Relaxed structures from a DFT study of interstitial Fe in HfZrO4 (P-1)

They can include metastable forms and reference structures, such as a clean host or a free molecule. Learned potentials proposed many of the starting structures, and made any amorphous part.

A periodic cell (FeHf12O48Zr12, charge +2, atomic moments summing to 2 μB), relaxed in r2SCAN:
73
Lattice="-6.0065 5.1987 -5.2178 -6.0416 -5.2094 -5.2139 -3.3502 0.0228 10.493" pbc="T T T"
O -8.556 -0.871 -7.025
Zr -10.315 0.143 -6.705
Hf -7.418 -2.398 -6.338
Hf -7.12 2.798 -6.172
O -9 1.758 -6.115
O -10.929 -1.298 -5.293
O -6.358 -3.967 -5.161
O -11.336 1.276 -5.111
O -6.199 1.273 -5.066
O -8.107 -1.769 -4.408
O -8.059 3.436 -4.402
Hf -9.836 -2.827 -4.097
Hf -9.82 2.42 -4.111
Zr -12.038 -0.221 -3.669
Zr -6.955 -0.219 -3.691
O -8.669 0.875 -3.448
O -10.453 -1.355 -2.695
O -5.346 -1.364 -2.735
O -5.296 3.85 -2.682
O -5.861 -3.865 -2.518
O -10.957 1.371 -2.462
O -5.811 1.359 -2.471
O -2.518 -0.98 -1.808
O -7.633 -0.857 -1.775
O -7.624 4.322 -1.762
O -12.742 -0.845 -1.742
Zr -14.473 0.232 -1.486
Zr -9.369 0.223 -1.488
Zr -4.284 0.24 -1.494
Hf -6.476 -2.385 -1.071
Hf -6.471 2.806 -1.044
O -8.179 -3.458 -0.785
O -8.193 1.749 -0.77
O -3.065 1.719 -0.812
O -10.008 -1.264 -0.077
O -4.874 -1.281 -0.104
O -5.375 1.273 0.141
O -10.509 1.29 0.167
O -7.189 -1.74 0.835
O -12.316 -1.715 0.878
O -7.202 3.466 0.851
Hf -8.911 -2.797 1.109
Hf -8.908 2.395 1.135
Zr -11.097 -0.233 1.557
Zr -6.015 -0.212 1.553
Zr -0.908 -0.223 1.553
O -7.76 -4.316 1.826
O -7.753 0.865 1.84
O -2.638 0.859 1.811
O -12.865 0.983 1.867
O -9.57 -1.351 2.537
O -4.427 -1.361 2.526
O -9.519 3.874 2.585
O -10.087 -3.842 2.748
Fe -12.363 2.612 2.666
O -10.044 1.372 2.799
O -4.931 1.364 2.759
O -6.714 -0.862 3.514
Zr -3.345 0.231 3.733
Zr -8.431 0.228 3.756
Hf -5.565 -2.409 4.176
Hf -5.548 2.836 4.162
O -7.327 -3.422 4.464
O -7.279 1.781 4.47
O -9.184 -1.264 5.132
O -4.045 -1.267 5.177
O -9.024 3.978 5.228
O -4.454 1.308 5.356
Hf -8.262 -2.789 6.241
O -6.38 -1.751 6.178
Hf -7.964 2.407 6.403
Zr -5.065 -0.134 6.77
O -6.827 0.877 7.087

A periodic cell (FeHf12O48Zr12, charge +2, atomic moments summing to 3.9 μB), relaxed in r2SCAN:
73
Lattice="-6.0065 5.1987 -5.2178 -6.0416 -5.2094 -5.2139 -3.3502 0.0228 10.493" pbc="T T T"
O -8.554 -0.858 -7.018
Zr -10.326 0.125 -6.71
Hf -7.415 -2.384 -6.339
Hf -7.128 2.819 -6.155
O -9.052 1.765 -6.073
O -10.929 -1.305 -5.291
O -6.362 -3.969 -5.164
O -11.351 1.265 -5.1
O -6.21 1.272 -5.072
O -8.097 -1.763 -4.401
O -8.057 3.428 -4.384
Hf -9.831 -2.822 -4.093
Hf -9.822 2.402 -4.101
Zr -12.045 -0.225 -3.667
Zr -6.934 -0.223 -3.676
O -8.649 0.87 -3.435
O -10.453 -1.355 -2.693
O -5.287 -1.392 -2.718
O -5.3 3.83 -2.68
O -5.856 -3.866 -2.513
O -5.802 1.343 -2.47
O -10.948 1.367 -2.467
O -7.611 -0.864 -1.773
O -2.472 -0.9 -1.752
O -7.616 4.325 -1.754
O -12.751 -0.851 -1.74
Zr -14.478 0.236 -1.497
Zr -9.366 0.22 -1.492
Zr -4.255 0.236 -1.478
Hf -6.466 -2.394 -1.062
Hf -6.468 2.794 -1.047
O -8.181 -3.451 -0.783
O -8.19 1.745 -0.771
O -3.072 1.755 -0.81
O -10.012 -1.264 -0.083
O -4.874 -1.283 -0.092
O -5.37 1.273 0.147
O -10.51 1.292 0.156
O -7.193 -1.735 0.836
O -7.202 3.459 0.848
O -12.31 -1.748 0.875
Hf -8.915 -2.785 1.111
Hf -8.917 2.404 1.126
Zr -11.128 -0.228 1.543
Zr -6.017 -0.211 1.557
Zr -0.904 -0.226 1.562
O -7.766 -4.316 1.818
O -12.912 0.906 1.816
O -7.773 0.872 1.838
O -2.631 0.861 1.806
O -4.435 -1.358 2.531
O -9.58 -1.334 2.535
O -9.527 3.875 2.578
O -10.083 -3.822 2.745
Fe -12.365 2.612 2.669
O -10.1 1.402 2.782
O -4.93 1.363 2.757
O -6.734 -0.86 3.5
Zr -8.449 0.232 3.741
Zr -3.338 0.234 3.732
Hf -5.561 -2.393 4.165
Hf -5.551 2.83 4.157
O -7.326 -3.418 4.448
O -7.287 1.773 4.465
O -9.173 -1.263 5.136
O -4.031 -1.256 5.165
O -9.019 3.978 5.23
O -4.454 1.313 5.355
O -6.33 -1.756 6.138
Hf -8.254 -2.809 6.221
Hf -7.967 2.393 6.404
Zr -5.056 -0.116 6.775
O -6.829 0.867 7.082

A periodic cell (FeHf12O48Zr12, charge +4, atomic moments summing to 3.8 μB), relaxed in r2SCAN:
73
Lattice="-6.0065 5.1987 -5.2178 -6.0416 -5.2094 -5.2139 -3.3502 0.0228 10.493" pbc="T T T"
O -8.568 -0.847 -7.039
Zr -10.352 0.079 -6.685
Hf -7.451 -2.387 -6.345
O -9.047 1.788 -6.199
Hf -7.004 2.868 -6.059
O -10.938 -1.321 -5.283
O -6.382 -3.962 -5.17
O -11.314 1.27 -5.111
O -6.199 1.279 -5.077
O -8.118 -1.771 -4.421
O -8.074 3.466 -4.442
Hf -4.997 -2.805 -4.277
Hf -9.844 -2.833 -4.099
Hf -9.85 2.44 -4.096
Zr -12.038 -0.22 -3.667
Zr -6.973 -0.22 -3.685
O -8.66 0.898 -3.477
O -10.45 -1.356 -2.698
O -5.323 -1.403 -2.733
O -5.301 3.827 -2.662
O -5.852 -3.879 -2.523
O -5.793 1.328 -2.475
O -10.945 1.376 -2.479
O -2.509 -1.127 -1.871
O -7.622 -0.86 -1.785
O -7.638 4.307 -1.764
O -12.719 -0.817 -1.725
Zr -9.367 0.213 -1.503
Zr -4.301 0.213 -1.493
Zr -14.439 0.265 -1.494
Hf -6.475 -2.393 -1.065
Hf -6.479 2.781 -1.045
O -8.168 -3.465 -0.772
O -8.201 1.746 -0.769
O -3.07 1.688 -0.829
O -9.998 -1.274 -0.085
O -4.874 -1.283 -0.101
O -10.517 1.271 0.134
O -5.392 1.258 0.14
O -7.186 -1.722 0.842
O -12.297 -1.737 0.896
O -7.204 3.467 0.85
Hf -8.895 -2.78 1.103
Hf -8.909 2.434 1.102
Zr -11.074 -0.269 1.518
Zr -6.036 -0.19 1.556
Zr -0.917 -0.204 1.594
O -7.74 -4.288 1.84
O -2.641 0.866 1.825
O -7.85 0.866 1.876
O -12.895 0.998 1.858
O -9.575 -1.305 2.542
O -4.461 -1.349 2.526
Fe -12.166 2.46 2.617
O -9.48 3.924 2.614
O -10.084 -3.815 2.74
O -10.281 1.544 2.729
O -4.949 1.364 2.752
O -6.713 -0.834 3.58
Zr -3.348 0.239 3.733
Zr -8.4 0.212 3.772
Hf -5.547 2.835 4.149
Hf -5.545 -2.437 4.153
O -7.329 -3.379 4.493
O -7.302 1.809 4.474
O -9.196 -1.257 5.138
O -4.066 -1.266 5.183
O -4.448 1.316 5.346
O -8.967 4.02 5.287
O -6.305 -1.857 6.26
Hf -7.926 2.384 6.434
Zr -5.013 -0.087 6.77
O -6.813 0.815 7.081

A periodic cell (FeHf12O48Zr12, atomic moments summing to 2.1 μB), relaxed in r2SCAN:
73
Lattice="-6.0065 5.1987 -5.2178 -6.0416 -5.2094 -5.2139 -3.3502 0.0228 10.493" pbc="T T T"
O -8.535 -0.875 -7.006
Zr -10.279 0.201 -6.7
Hf -7.379 -2.406 -6.305
Hf -7.269 2.843 -6.197
O -9.039 1.731 -6.043
O -10.923 -1.274 -5.294
O -6.332 -3.936 -5.108
O -11.376 1.281 -5.073
O -6.242 1.278 -5.072
O -8.124 -1.741 -4.395
O -8.099 3.478 -4.372
Hf -9.835 -2.818 -4.101
Hf -9.826 2.402 -4.118
Zr -6.945 -0.214 -3.684
Zr -12.046 -0.219 -3.648
O -8.665 0.888 -3.401
O -10.455 -1.355 -2.688
O -5.38 -1.353 -2.715
O -5.309 3.829 -2.668
O -5.852 -3.848 -2.458
O -5.832 1.349 -2.46
O -10.95 1.38 -2.447
O -7.662 -0.866 -1.761
O -2.503 -0.905 -1.777
O -7.625 4.328 -1.755
O -12.717 -0.83 -1.696
Zr -9.376 0.232 -1.469
Zr -4.233 0.217 -1.508
Zr -14.477 0.241 -1.427
Hf -6.48 -2.375 -1.056
Hf -6.465 2.813 -1.037
O -8.178 -3.464 -0.763
O -3.059 1.742 -0.791
O -8.205 1.751 -0.754
O -10.02 -1.271 -0.071
O -4.899 -1.276 -0.1
O -5.374 1.289 0.143
O -10.567 1.305 0.208
O -7.22 -1.726 0.838
O -12.324 -1.815 0.88
O -7.2 3.49 0.852
Hf -8.932 -2.824 1.135
Hf -8.955 2.45 1.146
Zr -6.047 -0.194 1.535
Zr -11.156 -0.306 1.562
Zr -0.877 -0.214 1.567
O -12.995 0.783 1.742
O -7.787 0.893 1.837
O -2.618 0.891 1.827
O -7.747 -4.3 1.858
Fe -11.647 2.273 1.998
O -4.458 -1.337 2.508
O -9.556 -1.368 2.558
O -9.391 3.922 2.639
O -10.075 -3.836 2.783
O -10.078 1.384 2.801
O -4.938 1.365 2.755
O -6.754 -0.839 3.454
Zr -3.346 0.243 3.736
Zr -8.473 0.241 3.75
Hf -5.593 -2.346 4.138
Hf -5.557 2.81 4.181
O -7.323 -3.383 4.452
O -7.291 1.758 4.467
O -4.009 -1.266 5.124
O -9.187 -1.248 5.153
O -9.073 3.972 5.247
O -4.446 1.284 5.366
O -6.459 -1.616 6.023
Hf -8.164 -2.772 6.322
Hf -8.011 2.379 6.402
Zr -5.069 -0.239 6.829
O -6.855 0.873 7.097

A periodic cell (FeHf12O48Zr12, charge -2), relaxed in r2SCAN:
73
Lattice="-6.0065 5.1987 -5.2178 -6.0416 -5.2094 -5.2139 -3.3502 0.0228 10.493" pbc="T T T"
O -8.521 -0.815 -6.975
Zr -10.282 0.23 -6.769
Hf -7.395 -2.39 -6.352
Hf -7.348 2.816 -6.261
O -9.057 1.757 -5.975
O -10.954 -1.27 -5.284
O -6.486 -3.834 -5.18
O -6.302 1.247 -5.096
O -11.396 1.304 -5.072
O -8.163 -1.725 -4.416
O -8.076 3.47 -4.392
Hf -9.856 -2.802 -4.124
Hf -9.796 2.39 -4.115
Zr -6.949 -0.267 -3.685
Zr -12.062 -0.213 -3.683
O -8.661 0.878 -3.384
O -5.374 -1.386 -2.714
O -10.465 -1.346 -2.697
O -5.314 3.744 -2.665
O -5.855 1.294 -2.464
O -10.975 1.363 -2.458
O -5.93 -3.818 -2.427
O -12.779 -0.926 -1.81
O -7.675 -0.882 -1.759
O -2.511 -0.884 -1.772
O -7.625 4.341 -1.759
Zr -9.403 0.229 -1.472
Zr -4.251 0.189 -1.499
Zr -14.44 0.26 -1.39
Hf -6.473 2.813 -1.051
Hf -6.485 -2.378 -1.046
O -3.126 1.782 -0.852
O -8.215 -3.446 -0.761
O -8.185 1.741 -0.779
O -10.054 -1.276 -0.095
O -4.907 -1.27 -0.082
O -10.495 1.335 0.132
O -5.394 1.279 0.141
O -7.223 3.466 0.828
O -12.329 -1.891 0.931
O -7.238 -1.724 0.862
Hf -8.971 -2.819 1.144
Fe -13.645 -0.357 1.086
Hf -8.945 2.405 1.136
Zr -6.045 -0.207 1.55
Zr -0.826 -0.153 1.536
Zr -11.214 -0.175 1.552
O -7.772 -4.315 1.816
O -7.778 0.884 1.811
O -2.651 0.92 1.815
O -12.781 1.122 1.964
O -9.553 -1.354 2.545
O -4.443 -1.341 2.524
O -9.561 3.857 2.575
O -10.118 -3.831 2.734
O -10.05 1.39 2.789
O -4.956 1.384 2.752
O -6.712 -0.77 3.472
Zr -8.515 0.217 3.737
Zr -3.337 0.248 3.717
Hf -5.591 -2.338 4.172
Hf -5.58 2.811 4.175
O -7.394 -3.224 4.296
O -7.325 1.742 4.459
O -9.185 -1.237 5.156
O -3.985 -1.248 5.15
O -9.034 3.926 5.232
O -4.493 1.276 5.354
O -6.335 -1.715 6.046
Hf -8.128 -2.871 6.259
Hf -8.067 2.27 6.391
Zr -5.124 -0.234 6.79
O -6.897 0.79 7.068

A periodic cell (FeHf12O48Zr12, charge -1, atomic moments summing to 1.1 μB), relaxed in r2SCAN:
73
Lattice="-6.0065 5.1987 -5.2178 -6.0416 -5.2094 -5.2139 -3.3502 0.0228 10.493" pbc="T T T"
O -8.534 -0.82 -7.002
Zr -10.28 0.241 -6.735
Hf -7.407 -2.386 -6.337
Hf -7.359 2.812 -6.271
O -9.069 1.75 -5.986
O -10.953 -1.26 -5.296
O -6.485 -3.836 -5.181
O -6.293 1.247 -5.098
O -11.398 1.296 -5.066
O -8.169 -1.713 -4.421
O -8.087 3.468 -4.4
Hf -9.862 -2.802 -4.123
Hf -9.807 2.395 -4.106
Zr -6.948 -0.256 -3.685
Zr -12.065 -0.201 -3.658
O -8.66 0.885 -3.385
O -5.374 -1.38 -2.714
O -10.484 -1.347 -2.691
O -5.301 3.787 -2.699
O -5.851 1.321 -2.466
O -10.971 1.368 -2.453
O -5.886 -3.829 -2.442
O -7.673 -0.882 -1.764
O -2.513 -0.88 -1.779
O -7.621 4.338 -1.762
O -12.769 -0.847 -1.704
Zr -9.389 0.235 -1.475
Zr -4.255 0.195 -1.499
Hf -6.469 2.819 -1.05
Hf -6.486 -2.377 -1.05
O -8.207 -3.456 -0.766
O -8.182 1.749 -0.769
O -3.126 1.786 -0.848
O -10.038 -1.273 -0.085
O -4.91 -1.272 -0.086
O -10.499 1.303 0.146
O -5.394 1.281 0.141
O -12.292 -1.858 0.939
O -7.238 -1.73 0.854
O -7.208 3.465 0.859
Fe -13.666 -0.382 1.005
Hf -8.967 -2.82 1.124
Hf -8.935 2.406 1.133
Zr -6.045 -0.209 1.546
Zr -0.86 -0.165 1.529
Zr -11.113 -0.19 1.594
O -7.788 -4.319 1.826
O -7.778 0.879 1.822
O -2.649 0.924 1.815
O -12.766 1.062 1.914
O -4.445 -1.339 2.522
O -9.543 -1.353 2.558
O -9.568 3.859 2.56
O -10.133 -3.819 2.727
O -10.044 1.381 2.794
O -4.958 1.379 2.751
O -6.724 -0.802 3.473
Zr -3.346 0.239 3.715
Zr -8.53 -4.929 3.78
Zr -8.492 0.223 3.755
Hf -5.595 -2.351 4.176
Hf -5.568 2.815 4.167
O -7.37 -3.307 4.355
O -7.31 1.759 4.463
O -3.995 -1.261 5.148
O -9.18 -1.246 5.16
O -9.078 3.919 5.192
O -4.491 1.277 5.346
O -6.346 -1.721 6.051
Hf -8.126 -2.855 6.281
Hf -8.063 2.281 6.385
Zr -5.144 -0.235 6.775
O -6.899 0.802 7.065

A periodic cell (FeHf12O48Zr12, charge +1, atomic moments summing to 1 μB), relaxed in r2SCAN:
73
Lattice="-6.0065 5.1987 -5.2178 -6.0416 -5.2094 -5.2139 -3.3502 0.0228 10.493" pbc="T T T"
O -8.54 -0.867 -7.018
Zr -10.286 0.192 -6.73
Hf -7.401 -2.4 -6.333
Hf -7.173 2.79 -6.193
O -9.006 1.747 -6.042
O -10.922 -1.279 -5.298
O -6.345 -3.962 -5.152
O -11.358 1.287 -5.109
O -6.206 1.271 -5.072
O -8.105 -1.762 -4.404
O -8.056 3.439 -4.379
Hf -9.832 -2.821 -4.104
Hf -9.812 2.409 -4.112
Zr -12.035 -0.217 -3.672
Zr -6.948 -0.217 -3.687
O -8.664 0.875 -3.424
O -10.452 -1.356 -2.694
O -5.365 -1.346 -2.726
O -5.298 3.85 -2.686
O -5.878 -3.858 -2.514
O -10.956 1.367 -2.463
O -5.818 1.364 -2.472
O -7.643 -0.861 -1.769
O -2.508 -0.922 -1.775
O -7.62 4.332 -1.754
O -12.741 -0.849 -1.741
Zr -14.485 0.226 -1.481
Zr -9.37 0.229 -1.481
Zr -4.269 0.241 -1.498
Hf -6.479 -2.387 -1.069
Hf -6.457 2.819 -1.05
O -8.191 -3.455 -0.786
O -8.182 1.75 -0.77
O -3.064 1.74 -0.814
O -10.014 -1.269 -0.075
O -4.879 -1.278 -0.104
O -5.369 1.278 0.14
O -10.504 1.288 0.166
O -7.199 -1.742 0.837
O -12.317 -1.734 0.879
O -7.19 3.462 0.852
Hf -8.925 -2.81 1.115
Hf -8.905 2.396 1.133
Zr -6.014 -0.219 1.546
Zr -0.897 -0.217 1.547
Zr -11.113 -0.232 1.561
O -7.764 -4.326 1.818
O -12.877 0.926 1.836
O -7.743 0.868 1.833
O -2.64 0.863 1.809
O -9.564 -1.356 2.537
O -4.427 -1.357 2.526
O -9.502 3.867 2.581
Fe -12.366 2.612 2.669
O -10.085 -3.842 2.751
O -10.023 1.354 2.789
O -4.932 1.366 2.757
O -6.717 -0.861 3.492
Zr -3.348 0.227 3.736
Zr -8.435 0.224 3.752
Hf -5.571 -2.4 4.176
Hf -5.551 2.83 4.168
O -7.328 -3.425 4.442
O -7.282 1.776 4.465
O -9.177 -1.262 5.137
O -4.024 -1.278 5.175
O -9.037 3.971 5.219
O -4.462 1.288 5.362
O -6.375 -1.74 6.109
Hf -8.209 -2.781 6.259
Hf -7.98 2.409 6.399
Zr -5.095 -0.184 6.794
O -6.843 0.874 7.08

A periodic cell (FeHf12O48Zr12, charge +1, atomic moments summing to 2.9 μB), relaxed in r2SCAN:
73
Lattice="-6.0065 5.1987 -5.2178 -6.0416 -5.2094 -5.2139 -3.3502 0.0228 10.493" pbc="T T T"
O -8.549 -0.874 -7.029
Zr -10.294 0.182 -6.725
Hf -7.405 -2.393 -6.338
Hf -7.171 2.805 -6.165
O -8.981 1.697 -5.996
O -10.926 -1.28 -5.295
O -6.351 -3.964 -5.161
O -11.359 1.283 -5.107
O -6.201 1.271 -5.066
O -8.101 -1.759 -4.399
O -8.057 3.437 -4.364
Hf -9.83 -2.817 -4.099
Hf -9.809 2.392 -4.103
Zr -12.039 -0.22 -3.669
Zr -6.934 -0.221 -3.68
O -8.646 0.872 -3.403
O -10.45 -1.355 -2.693
O -5.312 -1.366 -2.728
O -5.301 3.84 -2.679
O -5.879 -3.862 -2.517
O -10.951 1.365 -2.465
O -5.811 1.355 -2.466
O -7.621 -0.862 -1.768
O -7.618 4.332 -1.751
O -12.744 -0.853 -1.742
O -2.475 -0.877 -1.738
Zr -14.487 0.226 -1.488
Zr -9.364 0.226 -1.48
Zr -4.253 0.241 -1.483
Hf -6.467 -2.391 -1.068
Hf -6.46 2.812 -1.046
O -8.187 -3.453 -0.789
O -8.185 1.748 -0.766
O -3.072 1.761 -0.808
O -10.014 -1.269 -0.079
O -4.871 -1.284 -0.098
O -5.369 1.278 0.144
O -10.513 1.293 0.163
O -7.198 -1.739 0.831
O -12.31 -1.753 0.873
O -7.196 3.462 0.853
Hf -8.923 -2.803 1.111
Hf -8.915 2.401 1.133
Zr -11.129 -0.233 1.547
Zr -6.019 -0.217 1.544
Zr -0.895 -0.217 1.553
O -7.765 -4.323 1.816
O -12.908 0.884 1.801
O -7.763 0.871 1.833
O -2.638 0.862 1.807
O -4.433 -1.356 2.53
O -9.572 -1.347 2.531
O -9.502 3.872 2.583
O -10.081 -3.831 2.745
Fe -12.366 2.614 2.668
O -10.072 1.375 2.792
O -4.932 1.363 2.757
O -6.737 -0.863 3.468
Zr -8.449 0.23 3.745
Zr -3.343 0.229 3.734
Hf -5.574 -2.383 4.168
Hf -5.553 2.826 4.164
O -7.326 -3.428 4.429
O -7.282 1.768 4.464
O -9.182 -1.262 5.13
O -4.024 -1.274 5.172
O -9.032 3.973 5.227
O -4.457 1.289 5.36
O -6.402 -1.687 6.06
Hf -8.212 -2.796 6.231
Hf -7.977 2.402 6.403
Zr -5.088 -0.173 6.79
O -6.834 0.883 7.094

A periodic cell (FeHf12O48Zr12, charge +3, atomic moments summing to 2.9 μB), relaxed in r2SCAN:
73
Lattice="-6.0065 5.1987 -5.2178 -6.0416 -5.2094 -5.2139 -3.3502 0.0228 10.493" pbc="T T T"
O -8.559 -0.846 -7.019
Zr -10.344 0.099 -6.703
Hf -7.433 -2.388 -6.342
O -9.049 1.81 -6.185
O -10.937 -1.313 -5.291
O -6.379 -3.977 -5.172
O -11.32 1.268 -5.112
O -6.199 1.273 -5.073
O -8.105 -1.774 -4.411
O -8.061 3.425 -4.426
Hf -4.972 -2.833 -4.274
Hf -9.837 -2.831 -4.096
Hf -9.833 2.43 -4.099
Zr -12.04 -0.224 -3.671
Zr -6.957 -0.219 -3.689
O -8.666 0.873 -3.474
O -10.452 -1.355 -2.697
O -5.307 -1.395 -2.724
O -5.299 3.842 -2.68
O -5.86 -3.875 -2.526
O -5.808 1.346 -2.475
O -10.95 1.372 -2.466
O -2.513 -1.001 -1.807
O -7.617 -0.859 -1.783
O -7.631 4.31 -1.77
O -12.74 -0.842 -1.744
Zr -14.458 0.243 -1.492
Zr -9.365 0.214 -1.497
Zr -4.296 0.244 -1.485
Hf -6.474 -2.392 -1.063
Hf -6.482 2.79 -1.043
O -8.172 -3.463 -0.78
O -8.199 1.743 -0.771
O -3.069 1.718 -0.82
O -10 -1.261 -0.08
O -4.872 -1.279 -0.097
O -5.382 1.27 0.144
O -10.511 1.288 0.161
O -7.183 -1.734 0.836
O -7.21 3.472 0.845
O -12.313 -1.711 0.886
Hf -8.901 -2.782 1.108
Hf -8.908 2.402 1.127
Zr -11.086 -0.236 1.549
Zr -6.018 -0.205 1.562
Zr -0.924 -0.234 1.558
O -7.752 -4.302 1.835
O -7.767 0.868 1.848
O -2.642 0.852 1.81
O -12.869 1.008 1.87
O -4.433 -1.363 2.53
O -9.574 -1.337 2.54
O -9.522 3.884 2.591
O -10.084 -3.833 2.745
Fe -12.368 2.614 2.669
O -10.078 1.404 2.787
O -4.931 1.364 2.762
O -6.717 -0.863 3.54
Zr -3.342 0.233 3.735
Zr -8.427 0.227 3.754
Hf -5.55 -2.421 4.163
Hf -5.545 2.84 4.161
Hf -10.41 2.842 4.34
O -7.323 -3.414 4.49
O -7.279 1.784 4.475
O -9.184 -1.264 5.137
O -4.063 -1.259 5.178
O -9.004 3.987 5.238
O -4.446 1.322 5.355
O -6.333 -1.802 6.249
Hf -7.95 2.397 6.407
Zr -5.039 -0.091 6.768
O -6.823 0.854 7.084

A periodic cell (FeHf12O48Zr12, charge +3, atomic moments summing to 2.9 μB), relaxed in r2SCAN:
73
Lattice="-6.0065 5.1987 -5.2178 -6.0416 -5.2094 -5.2139 -3.3502 0.0228 10.493" pbc="T T T"
O -8.478 -0.834 -7.015
Zr -10.268 0.181 -6.703
Hf -7.386 -2.372 -6.253
Hf -7.374 2.811 -6.285
O -9.08 1.746 -6.072
O -10.908 -1.256 -5.299
O -6.293 -3.901 -5.138
O -11.378 1.272 -5.082
O -6.236 1.298 -5.09
O -8.116 -1.72 -4.383
O -8.071 3.454 -4.406
Hf -9.831 -2.808 -4.101
Hf -4.78 -2.713 -4.112
Hf -9.807 2.407 -4.12
Hf -4.734 2.38 -4.108
Zr -12.016 -0.166 -3.677
Zr -6.938 -0.187 -3.672
O -8.663 0.886 -3.398
O -10.514 -1.352 -2.655
O -5.337 -1.319 -2.695
O -5.281 3.863 -2.714
O -5.764 -3.83 -2.501
O -10.966 1.362 -2.454
O -5.826 1.382 -2.47
O -7.636 -0.861 -1.754
O -2.482 -0.833 -1.797
O -7.579 4.344 -1.763
O -12.759 -0.778 -1.566
Zr -9.341 0.235 -1.478
Zr -4.231 0.241 -1.484
Hf -6.451 -2.371 -1.06
Hf -6.437 2.819 -1.042
O -8.165 -3.461 -0.777
O -8.174 1.774 -0.758
O -3.059 1.781 -0.793
O -4.878 -1.267 -0.092
O -9.988 -1.286 -0.021
Fe -12.817 0.019 0.06
O -5.36 1.293 0.146
O -10.499 1.261 0.171
O -7.178 -1.758 0.849
O -12.357 -1.591 0.859
O -7.163 3.476 0.913
Hf -8.892 -2.812 1.095
Hf -8.87 2.416 1.12
Zr -6.009 -0.216 1.536
Zr -0.897 -0.204 1.529
Zr -10.845 -0.205 1.733
O -12.879 0.818 1.685
O -7.758 0.856 1.849
O -2.604 0.889 1.81
O -7.799 -4.353 1.852
O -4.412 -1.353 2.525
O -9.592 3.87 2.514
O -9.441 -1.382 2.624
O -10.183 -3.775 2.709
O -4.902 1.347 2.747
O -10.003 1.38 2.812
O -6.701 -0.872 3.501
Zr -8.78 -4.955 3.606
Zr -3.3 0.212 3.725
Zr -8.375 0.26 3.817
Hf -5.504 -2.354 4.16
Hf -5.461 2.742 4.162
O -7.277 -3.566 4.475
O -7.231 1.811 4.484
O -4.004 -1.273 5.144
O -9.121 -1.246 5.203
O -9.098 3.982 5.154
O -4.466 1.294 5.342
O -6.355 -1.762 6.062
Zr -5.211 -0.209 6.732
O -6.886 0.923 7.047

A periodic cell (FeHf12O48Zr12, charge +2, atomic moments summing to 2 μB), relaxed in r2SCAN:
73
Lattice="-6.0065 5.1987 -5.2178 -6.0416 -5.2094 -5.2139 -3.3502 0.0228 10.493" pbc="T T T"
O -8.489 -0.915 -7.021
Zr -10.22 0.167 -6.745
Hf -7.336 -2.433 -6.303
Hf -7.32 2.774 -6.313
O -9.04 1.695 -6.037
O -10.908 -1.317 -5.329
O -6.263 -3.967 -5.108
O -11.38 1.243 -5.125
O -6.248 1.224 -5.117
O -8.066 -1.78 -4.365
O -8.055 3.402 -4.41
Hf -9.778 2.348 -4.154
Hf -9.776 -2.845 -4.126
Zr -12.103 -0.258 -3.73
Zr -6.892 -0.226 -3.702
Zr -6.878 4.933 -3.716
O -8.667 0.811 -3.422
O -10.496 -1.391 -2.741
O -5.361 -1.397 -2.695
O -5.286 3.796 -2.73
O -5.811 -3.902 -2.506
O -5.824 1.311 -2.482
O -11.034 1.362 -2.535
O -12.752 -0.883 -1.774
O -2.494 -0.909 -1.79
O -7.575 4.274 -1.764
O -7.67 -0.879 -1.674
Zr -9.587 0.17 -1.633
Zr -14.49 0.204 -1.463
Zr -4.206 0.189 -1.505
Hf -6.388 -2.489 -1.09
Hf -6.382 2.794 -1.083
O -8.141 -3.476 -0.766
O -8.138 1.607 -0.772
O -3.021 1.723 -0.802
O -10.042 -1.31 -0.11
O -4.855 -1.325 -0.065
Fe -7.674 -0.027 0.017
O -5.324 1.247 0.148
O -10.505 1.263 0.106
O -12.343 -1.785 0.841
O -7.224 -1.662 0.805
O -7.22 3.416 0.804
Hf -8.978 -2.853 1.122
Hf -8.97 2.427 1.129
Zr -11.157 -0.252 1.544
Zr -5.772 -0.232 1.676
O -7.689 0.818 1.711
O -7.782 -4.331 1.805
O -12.867 0.849 1.83
O -2.613 0.817 1.811
O -9.539 -1.372 2.519
O -9.551 3.841 2.544
O -4.325 -1.425 2.575
O -9.997 1.335 2.735
O -10.074 -3.857 2.768
O -4.863 1.329 2.782
O -6.695 -0.877 3.458
Zr -8.469 0.162 3.741
Zr -3.255 0.196 3.77
Hf -5.581 -2.411 4.193
Hf -5.587 2.784 4.165
O -7.294 1.714 4.406
O -7.304 -3.467 4.451
O -9.099 3.904 5.146
O -9.114 -1.286 5.155
O -3.98 -1.307 5.164
O -4.449 1.255 5.369
O -6.322 -1.756 6.076
Hf -8.026 2.37 6.342
Hf -8.042 -2.836 6.352
Zr -5.142 -0.229 6.783
O -6.872 0.854 7.061
